Relaxed structures from a DFT study of N2 adsorbed on Ru(0001) precovered with 11.8 O per nm²

They can include metastable forms and reference structures, such as a clean host or a free molecule. Learned potentials proposed many of the starting structures, and made any amorphous part.

A slab (N2O12Ru64), relaxed in rev-vdW-DF2 with the first 32 atoms held:
78
Lattice="10.8425 0 0 -5.4212 9.3898 0 0 0 25" pbc="T T F"
Ru 0 1.565 6
Ru 2.711 1.565 6
Ru 5.421 1.565 6
Ru 8.132 1.565 6
Ru -1.355 3.912 6
Ru 1.355 3.912 6
Ru 4.066 3.912 6
Ru 6.777 3.912 6
Ru -2.711 6.26 6
Ru 0 6.26 6
Ru 2.711 6.26 6
Ru 5.421 6.26 6
Ru -4.066 8.607 6
Ru -1.355 8.607 6
Ru 1.355 8.607 6
Ru 4.066 8.607 6
Ru 1.355 0.783 8.138
Ru 4.066 0.783 8.138
Ru 6.777 0.783 8.138
Ru 9.487 0.783 8.138
Ru 0 3.13 8.138
Ru 2.711 3.13 8.138
Ru 5.421 3.13 8.138
Ru 8.132 3.13 8.138
Ru -1.355 5.477 8.138
Ru 1.355 5.477 8.138
Ru 4.066 5.477 8.138
Ru 6.777 5.477 8.138
Ru -2.711 7.825 8.138
Ru 0 7.825 8.138
Ru 2.711 7.825 8.138
Ru 5.421 7.825 8.138
Ru -0.008 1.584 10.258
Ru 2.705 1.569 10.314
Ru 5.414 1.584 10.258
Ru 8.126 1.568 10.314
Ru -1.341 3.904 10.256
Ru 1.335 3.909 10.258
Ru 4.08 3.904 10.255
Ru 6.756 3.909 10.258
Ru -2.718 6.279 10.258
Ru -0.006 6.263 10.314
Ru 2.703 6.279 10.258
Ru 5.416 6.264 10.312
Ru -4.052 8.599 10.256
Ru -1.376 8.604 10.258
Ru 1.369 8.6 10.256
Ru 4.045 8.604 10.258
Ru 1.373 0.791 12.427
Ru 4.046 0.794 12.431
Ru 6.794 0.791 12.428
Ru 9.467 0.794 12.431
Ru 2.712 3.11 12.428
Ru 8.134 3.11 12.427
Ru -1.337 5.486 12.427
Ru 1.335 5.489 12.431
Ru 4.084 5.486 12.425
Ru 6.756 5.489 12.428
Ru 0.002 7.805 12.427
Ru 5.423 7.805 12.427
Ru -0.004 3.132 12.462
Ru 5.417 3.132 12.461
Ru -2.715 7.827 12.461
Ru 2.707 7.827 12.461
O 0.002 1.556 13.659
O 5.423 1.557 13.659
O -1.364 3.917 13.665
O 1.364 3.915 13.659
O 4.058 3.918 13.665
O 6.785 3.915 13.658
O -2.709 6.251 13.658
O 2.714 6.251 13.658
O -4.074 8.613 13.664
O -1.347 8.61 13.658
O 1.347 8.612 13.665
O 4.075 8.61 13.658
N 5.44 6.125 15.826
N 5.496 5.36 16.616

A slab (N2O12Ru64), relaxed in rev-vdW-DF2 with the first 32 atoms held:
78
Lattice="10.8425 0 0 -5.4212 9.3898 0 0 0 25" pbc="T T F"
Ru 0 1.565 6
Ru 2.711 1.565 6
Ru 5.421 1.565 6
Ru 8.132 1.565 6
Ru -1.355 3.912 6
Ru 1.355 3.912 6
Ru 4.066 3.912 6
Ru 6.777 3.912 6
Ru -2.711 6.26 6
Ru 0 6.26 6
Ru 2.711 6.26 6
Ru 5.421 6.26 6
Ru -4.066 8.607 6
Ru -1.355 8.607 6
Ru 1.355 8.607 6
Ru 4.066 8.607 6
Ru 1.355 0.783 8.138
Ru 4.066 0.783 8.138
Ru 6.777 0.783 8.138
Ru 9.487 0.783 8.138
Ru 0 3.13 8.138
Ru 2.711 3.13 8.138
Ru 5.421 3.13 8.138
Ru 8.132 3.13 8.138
Ru -1.355 5.477 8.138
Ru 1.355 5.477 8.138
Ru 4.066 5.477 8.138
Ru 6.777 5.477 8.138
Ru -2.711 7.825 8.138
Ru 0 7.825 8.138
Ru 2.711 7.825 8.138
Ru 5.421 7.825 8.138
Ru -0.016 1.573 10.247
Ru 2.718 1.572 10.248
Ru -1.353 8.617 10.231
Ru 4.055 8.618 10.231
Ru 5.402 1.571 10.283
Ru 8.141 1.569 10.281
Ru -1.355 3.912 10.265
Ru 1.349 3.917 10.286
Ru 4.059 3.908 10.264
Ru 6.771 3.914 10.251
Ru -2.711 6.254 10.268
Ru 0 6.258 10.267
Ru 2.702 6.261 10.264
Ru 5.419 6.254 10.27
Ru -4.073 8.607 10.32
Ru 1.351 8.596 10.281
Ru 1.354 0.749 12.403
Ru 4.08 0.775 12.389
Ru 6.774 0.784 12.395
Ru 9.468 0.776 12.39
Ru 5.43 3.09 12.407
Ru 8.12 3.09 12.406
Ru -2.732 7.837 12.424
Ru 0.019 7.849 12.405
Ru 2.689 7.85 12.405
Ru 5.442 7.838 12.428
Ru -0.028 3.111 12.481
Ru 2.733 3.111 12.478
Ru -1.354 5.473 12.511
Ru 1.353 5.511 12.482
Ru 4.065 5.471 12.508
Ru 6.777 5.502 12.486
O -1.315 8.646 13.643
O 4.024 8.648 13.645
O -0.025 1.488 13.655
O 2.733 1.489 13.656
O -1.415 3.834 13.697
O 4.122 3.835 13.694
O 6.776 3.805 13.658
O 1.355 3.907 13.67
O -2.729 6.321 13.697
O 0.025 6.338 13.689
O 2.686 6.337 13.685
O 5.439 6.319 13.696
N 6.779 0.762 14.415
N 6.78 0.756 15.527

A slab (N2O12Ru64), relaxed in rev-vdW-DF2 with the first 32 atoms held:
78
Lattice="10.8425 0 0 -5.4212 9.3898 0 0 0 25" pbc="T T F"
Ru 0 1.565 6
Ru 2.711 1.565 6
Ru 5.421 1.565 6
Ru 8.132 1.565 6
Ru -1.355 3.912 6
Ru 1.355 3.912 6
Ru 4.066 3.912 6
Ru 6.777 3.912 6
Ru -2.711 6.26 6
Ru 0 6.26 6
Ru 2.711 6.26 6
Ru 5.421 6.26 6
Ru -4.066 8.607 6
Ru -1.355 8.607 6
Ru 1.355 8.607 6
Ru 4.066 8.607 6
Ru 1.355 0.783 8.138
Ru 4.066 0.783 8.138
Ru 6.777 0.783 8.138
Ru 9.487 0.783 8.138
Ru 0 3.13 8.138
Ru 2.711 3.13 8.138
Ru 5.421 3.13 8.138
Ru 8.132 3.13 8.138
Ru -1.355 5.477 8.138
Ru 1.355 5.477 8.138
Ru 4.066 5.477 8.138
Ru 6.777 5.477 8.138
Ru -2.711 7.825 8.138
Ru 0 7.825 8.138
Ru 2.711 7.825 8.138
Ru 5.421 7.825 8.138
Ru 0.004 1.575 10.242
Ru 5.42 1.586 10.25
Ru 4.077 3.906 10.249
Ru 6.752 3.909 10.249
Ru 2.703 1.56 10.283
Ru 8.126 1.568 10.319
Ru -1.353 3.916 10.257
Ru 1.334 3.915 10.291
Ru -2.711 6.269 10.271
Ru -0.015 6.266 10.257
Ru 2.712 6.275 10.255
Ru 5.411 6.257 10.316
Ru -4.059 8.605 10.254
Ru -1.366 8.602 10.265
Ru 1.362 8.601 10.276
Ru 4.056 8.608 10.255
Ru 1.383 0.832 12.432
Ru 4.042 0.779 12.408
Ru 6.801 0.795 12.422
Ru 9.473 0.794 12.437
Ru 0.042 3.12 12.415
Ru 2.663 3.11 12.361
Ru 8.114 3.104 12.42
Ru 1.329 5.452 12.42
Ru 4.06 5.468 12.406
Ru 6.745 5.481 12.425
Ru 5.417 7.807 12.431
Ru 5.414 3.135 12.46
Ru -1.335 5.466 12.484
Ru -2.74 7.842 12.469
Ru -0.003 7.814 12.512
Ru 2.739 7.843 12.468
O 5.41 1.557 13.641
O -1.334 3.836 13.648
O 3.953 3.876 13.634
O 2.729 6.212 13.644
O 0.032 1.601 13.67
O 6.772 3.92 13.674
O 0.036 6.199 13.72
O -2.771 6.255 13.664
O -4.09 8.64 13.66
O 4.096 8.616 13.682
O -1.402 8.659 13.685
O 1.398 8.662 13.676
N 5.361 6.081 15.825
N 5.263 5.305 16.599
